Relaxed point defects in K2SnZnO3 (P213)

Each is one defect in a periodic cell, named by the atoms that it adds and removes. Nearby atoms may have rearranged, and its site needn't be the most stable one. Unless it was free, the lattice is the bulk crystal's, which may come from another functional.

One O vacancy (K16O23Sn8Zn8, charge +2), loosely relaxed in r2SCAN:
55
Lattice="8.3724 8.3724 0 8.3724 0 -8.3724 0 8.3724 -8.3724" pbc="T T T"
K 10.398 10.36 -14.755
O 8.122 8.42 -14.723
K 14.751 14.623 -14.654
Zn 8.879 7.849 -13.1
O 14.521 12.475 -12.871
Sn 16.542 12.679 -12.617
O 11.952 14.596 -12.63
Sn 12.449 8.274 -12.493
Sn 12.481 16.551 -12.46
O 10.435 8.641 -12.412
O 8.165 6.321 -12.263
Zn 12.954 13.091 -12.062
K 10.315 10.669 -10.708
K 10.573 6.303 -10.624
O 4.441 8.168 -10.454
O 12.764 8.159 -10.474
K 6.154 10.594 -10.465
K 14.602 10.525 -10.386
O 12.378 12.298 -10.445
K 6.444 6.394 -10.245
K 10.727 14.562 -10.176
Zn 3.71 8.927 -8.886
Zn 12.071 8.893 -8.916
O 6.365 12.795 -8.672
O 8.583 2.078 -8.628
O 6.323 4.402 -8.518
O 8.662 10.495 -8.508
Sn 4.344 12.493 -8.506
Sn 12.697 12.388 -8.433
O 10.418 8.082 -8.335
Sn 0.163 8.433 -8.349
O 2.176 8.115 -8.185
Sn 8.51 8.556 -8.212
O 4.432 10.483 -8.145
O 12.745 10.38 -8.03
Zn 7.891 3.626 -7.84
Zn 7.871 12.128 -7.839
K 10.619 6.04 -6.536
K 2.227 6.12 -6.441
O 8.663 4.293 -6.26
K 6.162 6.074 -6.27
K 10.604 10.649 -6.27
O 8.658 12.667 -6.241
K 6.191 1.844 -6.096
K 6.023 10.403 -6.086
O 3.976 6.262 -4.475
O 6.261 3.931 -4.411
Sn 8.239 4.379 -4.283
O 7.91 6.467 -4.245
Zn 9.18 7.678 -4.169
O 10.487 8.861 -4.162
Zn 4.7 4.713 -3.705
K 1.922 2.347 -2.237
O 3.957 4.014 -2.132
K 6.421 6.479 -1.962

One Zn vacancy (K16O24Sn8Zn7, charge -2), loosely relaxed in r2SCAN:
55
Lattice="8.3724 8.3724 0 8.3724 0 -8.3724 0 8.3724 -8.3724" pbc="T T T"
Sn 8.496 8.495 -16.628
K 10.411 10.415 -14.703
O 8.149 8.611 -14.616
K 14.68 14.406 -14.372
Zn 8.895 7.87 -13.056
O 12.453 15.007 -12.987
O 15.002 12.12 -12.657
Sn 12.5 8.303 -12.447
O 10.484 8.664 -12.4
O 8.253 6.279 -12.342
K 5.8 5.803 -10.94
K 10.734 14.681 -10.707
K 10.497 6.352 -10.573
K 10.326 10.647 -10.578
O 4.387 8.259 -10.462
O 12.802 8.159 -10.433
K 6.165 10.502 -10.387
K 14.396 10.744 -10.433
O 12.12 12.462 -10.115
Zn 3.689 8.899 -8.864
Zn 12.035 8.824 -8.846
O 8.443 10.403 -8.686
O 8.627 2.136 -8.589
O 6.307 12.808 -8.568
O 6.279 4.394 -8.487
Sn 8.373 8.372 -8.374
Sn 4.294 12.507 -8.439
O 10.401 8.053 -8.296
Sn 4.259 4.013 -8.207
O 2.134 8.154 -8.117
O 4.336 10.492 -8.071
O 12.735 10.315 -7.982
Zn 7.897 12.036 -7.913
Zn 7.876 3.692 -7.848
K 2.287 6.159 -6.417
K 10.648 6.161 -6.416
K 10.325 10.328 -6.416
O 8.756 12.745 -6.423
O 8.666 4.35 -6.255
O 8.049 8.435 -6.343
K 6.354 6.164 -6.248
K 6.159 1.956 -6.083
K 6.16 10.327 -6.098
Zn 8.826 7.892 -4.71
Sn 0.164 4.259 -4.352
O 4.051 6.298 -4.437
O 6.295 3.944 -4.317
Sn 8.305 4.288 -4.24
Sn 4.016 0.172 -4.114
O 10.314 8.757 -4.004
O 8.181 6.302 -3.928
Zn 4.699 4.704 -3.674
K 1.962 2.291 -2.213
O 3.944 4.06 -2.076
K 6.469 6.462 -1.903

One Zn vacancy (K16O24Sn8Zn7, charge -1, atomic moments summing to 0.8 μB), loosely relaxed in r2SCAN:
55
Lattice="8.3724 8.3724 0 8.3724 0 -8.3724 0 8.3724 -8.3724" pbc="T T T"
Sn 8.487 8.482 -16.639
K 10.416 10.418 -14.698
O 8.138 8.572 -14.624
K 14.688 14.455 -14.433
Zn 8.927 7.868 -13.072
O 12.482 15.016 -13.006
O 15.004 12.107 -12.633
O 8.274 6.27 -12.353
Sn 12.503 8.294 -12.446
O 10.49 8.658 -12.39
K 5.811 5.816 -10.928
K 10.685 14.683 -10.664
K 10.516 6.366 -10.559
K 10.317 10.639 -10.589
O 4.377 8.276 -10.466
O 12.823 8.181 -10.433
K 6.177 10.522 -10.372
K 14.44 10.687 -10.423
O 12.119 12.477 -10.115
Zn 12.034 8.817 -8.853
Zn 3.675 8.93 -8.864
O 8.453 10.406 -8.681
O 8.594 2.126 -8.59
O 6.273 4.382 -8.471
O 6.307 12.829 -8.542
Sn 8.378 8.375 -8.371
Sn 4.294 12.511 -8.446
O 10.406 8.062 -8.286
Sn 4.279 3.984 -8.218
O 2.128 8.146 -8.15
O 4.342 10.501 -8.074
O 12.738 10.311 -7.971
Zn 7.89 12.032 -7.922
Zn 7.874 3.677 -7.818
K 2.319 6.163 -6.45
K 10.637 6.154 -6.425
K 10.306 10.307 -6.442
O 8.768 12.75 -6.431
O 8.054 8.445 -6.342
O 8.661 4.358 -6.249
K 6.363 6.172 -6.235
K 6.164 1.925 -6.058
K 6.147 10.312 -6.108
Zn 8.815 7.888 -4.714
Sn 0.145 4.286 -4.394
O 4.044 6.29 -4.442
O 6.289 3.935 -4.324
Sn 8.296 4.29 -4.239
Sn 3.97 0.155 -4.08
O 10.301 8.781 -4.001
O 8.21 6.302 -3.908
Zn 4.703 4.707 -3.67
K 1.927 2.323 -2.201
O 3.937 4.054 -2.081
K 6.47 6.463 -1.903

One Sn vacancy (K16O24Sn7Zn8, charge -2), loosely relaxed in r2SCAN:
55
Lattice="8.3724 8.3724 0 8.3724 0 -8.3724 0 8.3724 -8.3724" pbc="T T T"
K 9.787 9.786 -15.348
K 14.845 14.534 -14.481
O 7.86 8.399 -14.19
O 12.473 14.636 -12.904
Zn 8.773 7.781 -12.75
O 14.639 12.228 -12.645
Sn 12.336 8.249 -12.289
O 8.366 6.005 -12.08
Zn 13.061 13.064 -12.064
O 10.352 8.411 -11.892
O 4.679 8.361 -10.747
K 10.251 10.756 -10.73
K 6.351 10.53 -10.604
K 10.639 14.838 -10.587
O 12.23 12.484 -10.485
K 10.531 6.138 -10.396
K 6.421 6.411 -10.33
O 12.931 8.073 -10.324
K 14.54 10.641 -10.279
Zn 4.002 8.762 -8.974
O 8.406 2.579 -8.905
Zn 11.99 8.85 -8.883
O 8.615 10.456 -8.686
O 6.416 12.927 -8.647
Sn 4.45 12.332 -8.49
O 6.005 4.675 -8.376
O 2.559 7.851 -8.357
Sn 12.43 12.494 -8.431
Sn 8.46 8.449 -8.294
O 4.846 10.346 -8.339
O 12.68 10.462 -8.203
O 10.466 8.068 -8.118
Zn 7.782 4.006 -7.976
Zn 7.867 11.983 -7.891
K 10.75 6.008 -6.505
O 8.409 4.846 -6.387
K 2.06 6.235 -6.419
K 10.381 10.38 -6.369
K 6.235 1.964 -6.31
O 8.063 8.615 -6.289
O 8.558 12.668 -6.281
K 6.139 6.35 -6.216
K 6.013 10.245 -5.995
Zn 8.853 7.86 -4.762
O 6.267 3.971 -4.402
Sn 8.249 4.451 -4.402
O 3.964 6.271 -4.414
Sn 12.496 8.317 -4.324
Sn 8.322 12.423 -4.248
O 10.464 8.547 -4.072
O 8.093 6.418 -3.807
Zn 4.768 4.777 -3.601
K 1.968 2.065 -2.141
O 3.969 3.973 -2.101
K 6.809 6.798 -1.561

One Sn vacancy (K16O24Sn7Zn8, charge -1, atomic moments summing to 0.8 μB), loosely relaxed in r2SCAN:
55
Lattice="8.3724 8.3724 0 8.3724 0 -8.3724 0 8.3724 -8.3724" pbc="T T T"
K 9.789 9.795 -15.343
K 14.835 14.523 -14.505
O 7.855 8.398 -14.184
O 12.474 14.637 -12.902
Zn 8.778 7.792 -12.747
O 14.641 12.223 -12.642
Sn 12.329 8.246 -12.293
O 8.366 6.024 -12.087
Zn 13.069 13.068 -12.062
O 10.344 8.414 -11.9
O 4.675 8.365 -10.725
K 10.245 10.761 -10.735
K 6.367 10.536 -10.602
K 10.615 14.821 -10.602
O 12.241 12.475 -10.488
K 10.532 6.144 -10.384
K 6.433 6.418 -10.315
O 12.926 8.103 -10.331
K 14.529 10.618 -10.286
Zn 4.003 8.766 -8.967
O 8.407 2.588 -8.908
Zn 11.978 8.858 -8.885
O 8.621 10.459 -8.683
O 6.407 12.926 -8.612
Sn 4.448 12.325 -8.5
O 6.024 4.665 -8.373
O 2.568 7.845 -8.356
Sn 12.452 12.496 -8.448
Sn 8.458 8.45 -8.293
O 4.832 10.338 -8.337
O 12.655 10.476 -8.187
O 10.465 8.072 -8.112
Zn 7.796 4.009 -7.964
Zn 7.861 11.969 -7.884
K 10.755 6.006 -6.513
O 8.414 4.846 -6.39
K 2.068 6.21 -6.407
K 10.381 10.378 -6.372
K 6.215 1.98 -6.301
O 8.069 8.628 -6.286
O 8.559 12.656 -6.27
K 6.144 6.358 -6.213
K 6.004 10.236 -5.99
Zn 8.859 7.857 -4.775
O 6.272 3.976 -4.403
Sn 8.256 4.444 -4.403
O 3.954 6.269 -4.411
Sn 12.494 8.297 -4.296
Sn 8.304 12.448 -4.25
O 10.478 8.557 -4.093
O 8.127 6.413 -3.809
Zn 4.766 4.773 -3.611
K 1.978 2.076 -2.163
O 3.972 3.97 -2.106
K 6.78 6.77 -1.592

One interstitial O atom (K16O25Sn8Zn8, charge -2), loosely relaxed in r2SCAN:
57
Lattice="8.3724 8.3724 0 8.3724 0 -8.3724 0 8.3724 -8.3724" pbc="T T T"
Sn 8.477 8.486 -16.729
K 10.495 10.475 -14.834
O 8.049 8.515 -14.729
K 14.631 14.647 -14.639
Zn 8.844 7.852 -13.161
O 12.246 14.588 -12.765
O 14.64 12.301 -12.707
O 10.453 8.612 -12.591
Sn 16.651 12.689 -12.612
Sn 12.446 16.588 -12.393
O 8.149 6.336 -12.282
Zn 13.033 13.041 -12.055
O 12.764 8.483 -10.69
K 10.648 6.486 -10.585
K 10.52 14.634 -10.487
O 4.382 7.996 -10.399
K 10.521 10.31 -10.444
K 14.56 10.508 -10.399
O 12.336 12.364 -10.433
K 6.133 10.639 -10.269
K 6.41 6.326 -10.235
Zn 3.717 8.803 -8.81
Zn 12.323 8.39 -8.727
O 8.643 2.144 -8.614
O 8.47 10.517 -8.603
O 6.335 12.807 -8.576
O 10.323 8.237 -8.455
O 6.268 4.339 -8.447
Sn 12.663 4.401 -8.377
Sn 12.633 12.273 -8.406
Sn 8.354 8.503 -8.287
O 12.847 6.625 -8.224
O 2.085 8.015 -8.229
O 12.743 10.252 -8.152
O 4.347 10.418 -8.199
Zn 7.9 3.656 -7.793
Zn 7.892 12.127 -7.833
K 10.685 6.288 -6.586
K 2.306 6.1 -6.447
K 10.379 10.285 -6.442
O 8.654 4.435 -6.258
K 6.407 6.193 -6.196
O 8.152 8.534 -6.226
K 6.109 10.381 -6.244
O 8.678 12.749 -6.245
K 6.067 1.858 -6.1
Zn 8.882 7.835 -4.63
O 4.116 6.298 -4.545
O 6.302 3.886 -4.368
Sn 4.116 8.348 -4.294
Sn 8.32 4.266 -4.238
O 10.444 8.672 -3.978
O 8.166 6.279 -3.853
Zn 4.779 4.759 -3.683
K 2.114 2.367 -2.152
O 3.975 4.273 -2.062
K 6.286 6.561 -1.84

One interstitial O atom (K16O25Sn8Zn8, charge -1, atomic moments summing to 0.7 μB), loosely relaxed in r2SCAN:
57
Lattice="8.3724 8.3724 0 8.3724 0 -8.3724 0 8.3724 -8.3724" pbc="T T T"
Sn 8.537 8.511 -16.699
O 8.061 8.535 -14.713
K 10.422 10.455 -14.724
K 14.637 14.661 -14.637
Zn 8.822 7.835 -13.142
O 14.583 12.305 -12.774
O 12.271 14.629 -12.67
Sn 16.59 12.697 -12.649
O 10.433 8.569 -12.535
Sn 12.453 16.644 -12.39
O 8.085 6.333 -12.279
Zn 13.02 13.031 -12.019
O 12.776 8.392 -10.667
K 10.573 6.444 -10.612
K 10.554 14.686 -10.456
O 4.443 8.231 -10.375
K 10.502 10.299 -10.437
K 14.544 10.485 -10.401
K 6.234 10.583 -10.363
O 12.324 12.34 -10.409
K 6.343 6.353 -10.215
Zn 12.27 8.33 -8.757
Zn 3.696 9.012 -8.831
O 6.416 12.799 -8.703
O 8.646 2.159 -8.616
O 8.465 10.459 -8.609
O 6.24 4.324 -8.428
O 10.33 8.165 -8.4
Sn 12.623 12.199 -8.384
O 12.782 6.468 -8.253
Sn 8.355 8.447 -8.264
O 12.768 10.164 -8.157
O 2.171 8.16 -8.13
O 4.29 10.665 -8.147
Zn 7.924 12.084 -7.858
Zn 7.887 3.666 -7.797
K 2.303 6.099 -6.478
K 10.704 6.224 -6.529
K 10.385 10.266 -6.431
O 8.674 4.414 -6.26
O 8.623 12.798 -6.279
K 6.422 6.179 -6.19
O 8.149 8.533 -6.212
K 6.123 10.348 -6.215
K 6.087 1.883 -6.094
O 4.098 6.277 -4.567
Zn 8.899 7.837 -4.628
O 6.337 3.875 -4.317
Sn 4.094 8.321 -4.278
Sn 8.355 4.267 -4.231
O 10.448 8.679 -3.956
O 8.203 6.274 -3.856
Zn 4.798 4.762 -3.721
K 2.001 2.392 -2.247
O 3.928 4.223 -2.132
K 6.379 6.598 -1.887
Sn 4.413 4.382 -0.172

One interstitial K atom (K17O24Sn8Zn8, charge +1), loosely relaxed in r2SCAN:
57
Lattice="8.3724 8.3724 0 8.3724 0 -8.3724 0 8.3724 -8.3724" pbc="T T T"
Sn 8.469 8.375 -16.623
K 10.373 10.328 -14.748
O 8.138 8.46 -14.594
K 15.032 14.438 -14.254
Zn 8.984 7.851 -13.014
O 12.487 14.613 -13.011
O 14.744 12.317 -12.569
Sn 12.499 16.619 -12.531
Sn 12.49 8.278 -12.375
O 8.423 6.214 -12.251
O 10.492 8.704 -12.3
Zn 13.085 13.082 -12.07
K 10.139 10.813 -10.736
K 10.545 14.728 -10.607
K 10.538 6.317 -10.492
O 4.445 8.102 -10.516
O 12.252 12.396 -10.538
K 6.539 6.436 -10.361
K 6.186 10.501 -10.432
K 14.579 10.542 -10.402
O 12.785 8.104 -10.33
Zn 11.822 9.168 -9.08
Zn 3.729 8.788 -8.91
O 8.475 1.999 -8.66
O 8.506 10.544 -8.657
O 6.298 4.457 -8.644
Sn 12.657 12.534 -8.533
Sn 4.231 12.334 -8.445
O 6.198 12.989 -8.368
Sn 8.459 8.52 -8.316
O 2.118 8.098 -8.219
O 10.497 8.179 -8.168
O 4.486 10.343 -8.153
O 12.718 10.516 -8.158
Zn 7.827 3.618 -7.968
K 13.253 7.202 -7.813
Zn 7.79 12.083 -7.844
O 8.551 4.246 -6.354
K 10.455 6.022 -6.408
K 2.254 6.072 -6.444
K 10.396 10.422 -6.361
K 6.33 6.21 -6.251
O 8.07 8.567 -6.312
O 8.645 12.63 -6.24
K 6.158 1.987 -6.122
K 6.121 10.334 -6.029
Zn 8.894 7.905 -4.771
O 6.218 3.982 -4.366
O 3.971 6.283 -4.407
Sn 8.242 4.237 -4.344
Sn 0.034 4.182 -4.203
O 8.293 6.262 -4.065
O 10.49 8.584 -4.063
Zn 4.617 4.684 -3.671
K 1.954 2.127 -2.218
O 3.95 3.924 -2.091
K 6.555 6.334 -2.117

One interstitial Zn atom (K16O24Sn8Zn9, charge +2), loosely relaxed in r2SCAN:
57
Lattice="8.3724 8.3724 0 8.3724 0 -8.3724 0 8.3724 -8.3724" pbc="T T T"
Sn 8.459 8.503 -16.616
O 8.139 8.613 -14.594
K 10.298 10.39 -14.632
K 14.759 14.67 -14.585
Zn 8.854 7.849 -13.05
O 14.525 12.258 -12.99
O 12.61 14.821 -12.677
O 8.095 6.223 -12.44
Sn 4.156 8.467 -12.405
Sn 12.398 8.137 -12.173
O 10.4 8.495 -12.172
Zn 13.151 13.13 -12.066
K 10.185 5.979 -10.865
K 10.373 10.732 -10.692
K 6.431 10.45 -10.616
O 12.378 12.437 -10.51
K 10.639 14.855 -10.492
O 4.518 8.455 -10.366
K 14.637 10.702 -10.403
K 6.443 6.608 -10.343
O 12.609 7.745 -10.043
Zn 3.641 9.094 -8.856
O 6.453 12.52 -8.843
Zn 12.004 6.529 -8.65
Zn 12.134 9.097 -8.731
Sn 4.47 12.465 -8.719
O 8.417 2.126 -8.647
O 6.347 4.583 -8.619
O 8.824 10.286 -8.616
Sn 4.331 4.303 -8.515
O 2.116 8.261 -8.154
Sn 8.719 8.295 -8.224
O 12.727 10.665 -8.086
Zn 7.863 3.752 -7.886
O 10.842 7.884 -7.888
O 4.062 10.716 -7.894
Zn 7.974 11.832 -7.937
K 2.207 6.153 -6.506
O 8.603 12.724 -6.428
O 8.663 4.333 -6.298
O 8.153 8.526 -6.291
K 6.415 6.204 -6.205
K 10.453 10.477 -6.248
K 6.159 2.012 -6.149
K 5.992 10.123 -6.109
K 10.682 5.938 -5.962
Zn 8.932 7.918 -4.697
Sn 8.154 12.573 -4.45
O 6.292 4.021 -4.406
O 3.856 6.206 -4.367
Sn 8.309 4.255 -4.29
O 8.38 6.27 -3.967
O 10.492 8.646 -3.967
Zn 4.688 4.654 -3.72
K 1.763 2.23 -2.275
O 3.887 3.802 -2.234
K 6.688 6.388 -1.987

One interstitial Zn atom (K16O24Sn8Zn9, charge +1, atomic moments summing to 0.6 μB), loosely relaxed in r2SCAN:
57
Lattice="8.3724 8.3724 0 8.3724 0 -8.3724 0 8.3724 -8.3724" pbc="T T T"
Sn 8.445 8.453 -16.663
K 10.338 10.353 -14.709
O 8.151 8.567 -14.641
K 14.788 14.604 -14.563
Zn 8.887 7.856 -13.077
O 14.631 12.255 -12.827
O 12.496 14.714 -12.727
Sn 4.126 8.367 -12.465
O 8.185 6.259 -12.367
Sn 12.449 8.195 -12.255
O 10.459 8.592 -12.34
Zn 13.139 13.09 -12.057
K 10.33 6.158 -10.72
K 10.323 10.674 -10.671
K 6.294 10.486 -10.492
O 12.345 12.372 -10.517
K 10.589 14.795 -10.538
K 6.472 6.581 -10.359
O 4.498 8.357 -10.437
K 14.629 10.668 -10.407
O 12.595 7.923 -10.157
Zn 3.668 8.974 -8.883
O 8.427 2.086 -8.672
O 6.363 4.556 -8.653
Zn 12.125 9.18 -8.743
O 6.37 12.591 -8.726
O 8.726 10.357 -8.593
Sn 4.36 12.468 -8.588
Sn 4.336 4.336 -8.541
Zn 12.352 6.787 -8.454
Sn 8.658 8.35 -8.255
O 2.1 8.181 -8.226
O 10.735 7.996 -8.005
O 4.203 10.556 -7.969
O 12.659 10.743 -8.004
Zn 7.854 3.701 -7.9
Zn 7.923 11.92 -7.895
K 2.238 6.167 -6.477
O 8.634 12.728 -6.365
O 8.623 4.27 -6.29
O 8.125 8.488 -6.294
K 10.422 10.446 -6.262
K 6.395 6.185 -6.197
K 6.144 1.938 -6.148
K 10.612 5.945 -6.125
K 6.075 10.201 -6.107
Zn 8.907 7.876 -4.703
O 6.255 3.962 -4.395
O 3.951 6.243 -4.402
Sn 8.263 12.614 -4.362
Sn 8.27 4.219 -4.285
O 8.328 6.238 -3.97
O 10.468 8.623 -3.99
Zn 4.674 4.661 -3.691
K 1.845 2.212 -2.249
O 3.886 3.894 -2.167
K 6.609 6.367 -1.978

One interstitial Sn atom (K16O24Sn9Zn8, charge +2), loosely relaxed in r2SCAN:
57
Lattice="8.3724 8.3724 0 8.3724 0 -8.3724 0 8.3724 -8.3724" pbc="T T T"
K 10.223 10.357 -14.816
O 7.916 8.715 -14.627
K 14.542 14.82 -14.487
Zn 8.827 7.968 -13.184
Sn 16.621 12.862 -12.887
O 10.449 8.651 -12.571
O 14.659 12.438 -12.591
O 12.344 14.835 -12.628
O 8.112 6.436 -12.377
Sn 4.125 8.419 -12.193
Zn 13.101 13.241 -11.946
K 6.781 10.405 -10.937
K 10.544 10.612 -10.795
K 10.638 6.502 -10.67
O 12.812 8.436 -10.663
K 14.54 10.674 -10.359
O 12.328 12.489 -10.424
K 10.319 14.311 -10.369
K 6.657 6.434 -10.178
O 4.661 8.348 -10.147
Zn 2.693 8.743 -9.568
Zn 12.16 8.921 -8.945
O 8.493 2.139 -8.687
O 3.514 10.339 -8.587
O 9.108 10.44 -8.58
O 6.293 4.515 -8.469
Sn 4.423 12.23 -8.479
Sn 4.292 4.153 -8.419
O 1.625 7.845 -8.352
O 6.144 11.009 -8.433
O 10.734 7.883 -8.311
Sn 16.452 8.535 -8.288
Sn 5.165 9.094 -8.229
O 12.787 10.495 -8.156
Sn 8.813 8.477 -8.061
Zn 7.866 3.703 -7.854
Zn 7.938 11.676 -7.841
O 8.147 13.009 -6.58
K 2.181 6.134 -6.5
O 8.703 4.48 -6.359
K 10.806 6.068 -6.434
K 10.726 10.624 -6.335
K 6.427 6.246 -6.237
K 5.995 2.066 -6.109
O 8.88 8.78 -6.01
K 6.651 10.182 -5.477
O 4.021 6.296 -4.529
O 6.386 4.006 -4.373
Sn 8.401 4.381 -4.354
Zn 9.208 7.941 -4.365
Sn 4.083 8.339 -4.302
O 8.285 6.379 -3.899
Zn 4.786 4.768 -3.776
O 10.548 8.669 -3.138
K 1.809 2.921 -2.226
K 6.313 6.582 -2.083
O 4.164 4.3 -2.048

One interstitial Sn atom (K16O24Sn9Zn8, charge +1, atomic moments summing to 0.5 μB), loosely relaxed in r2SCAN:
57
Lattice="8.3724 8.3724 0 8.3724 0 -8.3724 0 8.3724 -8.3724" pbc="T T T"
K 10.237 10.39 -14.844
O 7.937 8.722 -14.606
K 14.671 14.689 -14.486
Zn 8.89 8.021 -13.165
Sn 8.313 4.496 -12.702
O 12.351 14.822 -12.716
O 10.544 8.708 -12.641
O 14.691 12.521 -12.485
O 8.205 6.491 -12.338
Sn 4.095 8.394 -12.209
Zn 13.07 13.27 -11.919
K 6.62 10.532 -10.878
K 10.482 10.611 -10.784
K 10.681 6.505 -10.684
O 12.821 8.412 -10.618
K 14.527 10.671 -10.372
O 12.282 12.486 -10.423
K 10.179 14.24 -10.31
K 6.689 6.443 -10.185
O 4.634 8.268 -10.169
Zn 2.682 8.676 -9.582
Zn 12.113 8.949 -8.932
O 8.48 2.134 -8.681
O 3.507 10.27 -8.597
O 9.082 10.519 -8.559
O 6.282 4.516 -8.487
Sn 4.523 12.161 -8.487
Sn 4.276 4.175 -8.42
O 1.578 7.812 -8.368
O 10.65 7.913 -8.387
Sn 16.422 8.539 -8.271
O 6.121 10.814 -8.3
Sn 5.102 8.966 -8.186
Sn 8.748 8.574 -8.08
O 12.744 10.519 -8.146
Zn 7.9 11.97 -8.094
Zn 7.845 3.701 -7.859
K 10.797 6.107 -6.509
K 2.185 6.154 -6.468
O 8.732 4.481 -6.398
O 8.332 12.769 -6.369
K 10.564 10.79 -6.342
K 6.464 6.265 -6.239
K 5.951 2.007 -6.117
O 8.878 8.789 -6.014
K 6.729 10.387 -5.634
O 6.373 4.006 -4.486
O 4.053 6.328 -4.505
Sn 8.388 4.356 -4.397
Zn 9.174 7.92 -4.387
Sn 4.181 8.372 -4.27
O 8.262 6.349 -3.928
Zn 4.813 4.778 -3.797
O 10.521 8.617 -3.142
K 1.868 2.881 -2.161
O 4.268 4.17 -2.088
K 6.341 6.523 -2.023

O in place of one K atom (K15O25Sn8Zn8, charge -1), loosely relaxed in r2SCAN:
56
Lattice="8.3724 8.3724 0 8.3724 0 -8.3724 0 8.3724 -8.3724" pbc="T T T"
Sn 9.673 9.721 -15.417
K 14.804 14.487 -14.615
O 8.384 8.466 -14.498
O 10.67 10.898 -14.302
O 12.48 14.603 -12.958
Zn 8.913 7.765 -12.814
O 14.612 12.16 -12.636
O 8.063 6.149 -12.372
Sn 12.286 8.153 -12.288
Zn 13.041 13.033 -12.088
O 10.329 8.282 -11.741
K 10.254 10.797 -11.169
K 6.427 10.516 -10.682
O 4.367 8.05 -10.582
K 10.501 14.781 -10.643
O 12.155 12.473 -10.53
K 10.52 6.059 -10.331
K 6.407 6.407 -10.344
O 12.877 8.067 -10.315
K 14.496 10.512 -10.31
Zn 3.944 8.923 -8.976
Zn 11.858 8.804 -8.898
O 8.747 10.416 -8.809
O 6.132 4.389 -8.686
O 6.48 12.865 -8.702
Sn 4.505 12.286 -8.597
Sn 12.498 12.442 -8.522
O 8.433 2.253 -8.357
O 5.027 10.326 -8.442
Sn 8.472 8.434 -8.314
O 2.26 8.426 -8.249
O 12.607 10.422 -8.221
O 10.446 7.933 -8.026
Zn 7.892 11.848 -7.955
Zn 7.747 3.946 -7.828
K 2.03 6.16 -6.561
K 10.792 5.569 -6.473
O 8.266 5.034 -6.427
K 10.368 10.348 -6.394
K 6.132 1.821 -6.344
K 6.045 6.422 -6.257
O 7.986 8.723 -6.335
O 8.535 12.608 -6.325
K 5.729 10.24 -5.96
Zn 8.819 7.85 -4.901
O 6.155 3.934 -4.594
Sn 8.142 4.473 -4.469
O 3.798 6.17 -4.453
Sn 8.248 12.513 -4.301
Sn 12.449 8.236 -4.224
O 10.427 8.526 -4.122
O 8.064 6.452 -3.879
Zn 4.623 4.629 -3.751
K 1.827 2.032 -2.212
O 3.943 3.8 -2.203
K 6.623 6.624 -1.762

O in place of one K atom (K15O25Sn8Zn8, charge -3), loosely relaxed in r2SCAN:
56
Lattice="8.3724 8.3724 0 8.3724 0 -8.3724 0 8.3724 -8.3724" pbc="T T T"
O 8.417 7.898 -14.568
K 14.92 14.471 -14.595
O 12.704 14.597 -12.937
Zn 8.939 7.705 -12.818
O 14.721 12.067 -12.606
Sn 12.611 16.596 -12.54
Sn 12.221 8.188 -12.278
O 8.202 6.027 -12.129
Zn 13.19 13.008 -12.076
O 10.283 8.319 -11.659
K 10.279 10.804 -10.806
K 6.411 10.527 -10.636
K 10.54 14.862 -10.583
O 4.441 8.113 -10.5
O 12.292 12.535 -10.504
O 12.922 8.025 -10.363
K 10.396 5.924 -10.327
K 6.429 6.255 -10.162
K 14.679 10.631 -10.149
O 8.769 2.881 -9.158
Zn 11.901 8.775 -8.974
Zn 3.814 8.96 -8.868
O 8.633 10.378 -8.771
O 6.474 12.87 -8.676
Sn 4.507 12.306 -8.527
Sn 12.477 12.48 -8.459
O 2.095 8.452 -8.388
Sn 8.444 8.379 -8.29
O 4.976 10.33 -8.349
O 12.427 10.445 -8.255
O 6.095 4.35 -8.249
O 10.442 7.952 -8.13
Zn 7.9 11.886 -7.928
Sn 8.584 0.924 -7.83
Zn 8.121 3.926 -7.727
K 2.064 6.267 -6.669
K 10.94 5.973 -6.486
O 8.453 2.428 -6.414
O 8.455 5.323 -6.407
K 10.35 10.291 -6.393
O 8.093 8.682 -6.289
O 8.597 12.603 -6.331
K 5.892 2.142 -6.243
K 6.067 6.28 -6.241
K 5.974 10.16 -5.949
Zn 8.845 7.673 -4.89
Sn 8.344 4.377 -4.591
O 6.293 4.06 -4.467
O 3.823 6.208 -4.43
O 10.578 8.371 -4.31
Sn 8.376 12.443 -4.282
O 8.218 6.354 -3.739
Zn 4.773 4.783 -3.64
K 2.069 2.018 -2.425
O 4.066 3.868 -2.15
K 6.784 6.734 -1.633

O in place of one K atom (K15O25Sn8Zn8, charge -2, atomic moments summing to 0.6 μB), loosely relaxed in r2SCAN:
56
Lattice="8.3724 8.3724 0 8.3724 0 -8.3724 0 8.3724 -8.3724" pbc="T T T"
Sn 8.78 9.31 -16.035
O 8.344 7.815 -14.678
K 14.832 14.404 -14.58
Zn 8.902 7.698 -12.897
O 12.622 14.589 -12.903
O 14.698 12.093 -12.6
Sn 12.611 16.587 -12.503
Sn 12.25 8.211 -12.367
O 8.166 6.075 -12.166
Zn 13.168 13.021 -12.045
O 10.287 8.378 -11.848
K 10.27 10.795 -10.849
K 6.429 10.583 -10.622
K 10.549 14.804 -10.602
O 4.41 8.053 -10.468
O 12.306 12.487 -10.468
K 10.467 6.08 -10.402
O 12.892 8.076 -10.42
K 6.439 6.278 -10.157
K 14.609 10.557 -10.222
O 8.641 2.528 -9.028
Zn 11.926 8.811 -8.982
Zn 3.848 8.951 -8.879
O 8.643 10.422 -8.779
O 6.446 12.887 -8.652
Sn 4.474 12.33 -8.536
O 4.949 10.358 -8.358
Sn 12.546 12.452 -8.434
O 6.179 4.31 -8.303
O 2.155 8.424 -8.278
Sn 8.442 8.423 -8.308
O 10.441 7.99 -8.191
O 12.53 10.42 -8.206
Zn 7.885 11.905 -7.921
Zn 8.035 3.817 -7.675
K 2.079 6.163 -6.629
K 10.9 6.039 -6.499
O 8.466 5.242 -6.437
K 10.37 10.324 -6.407
O 8.502 2.372 -6.279
K 6.117 6.309 -6.251
O 8.123 8.709 -6.302
O 8.577 12.578 -6.298
K 5.906 2.094 -6.163
K 5.999 10.196 -5.976
Zn 8.869 7.773 -4.855
Sn 8.356 4.43 -4.561
O 6.308 4.085 -4.469
O 3.817 6.216 -4.455
O 10.589 8.458 -4.274
Sn 8.344 12.47 -4.258
O 8.211 6.417 -3.769
Zn 4.765 4.786 -3.668
K 2.07 2.06 -2.413
O 4.041 3.907 -2.163
K 6.727 6.705 -1.681
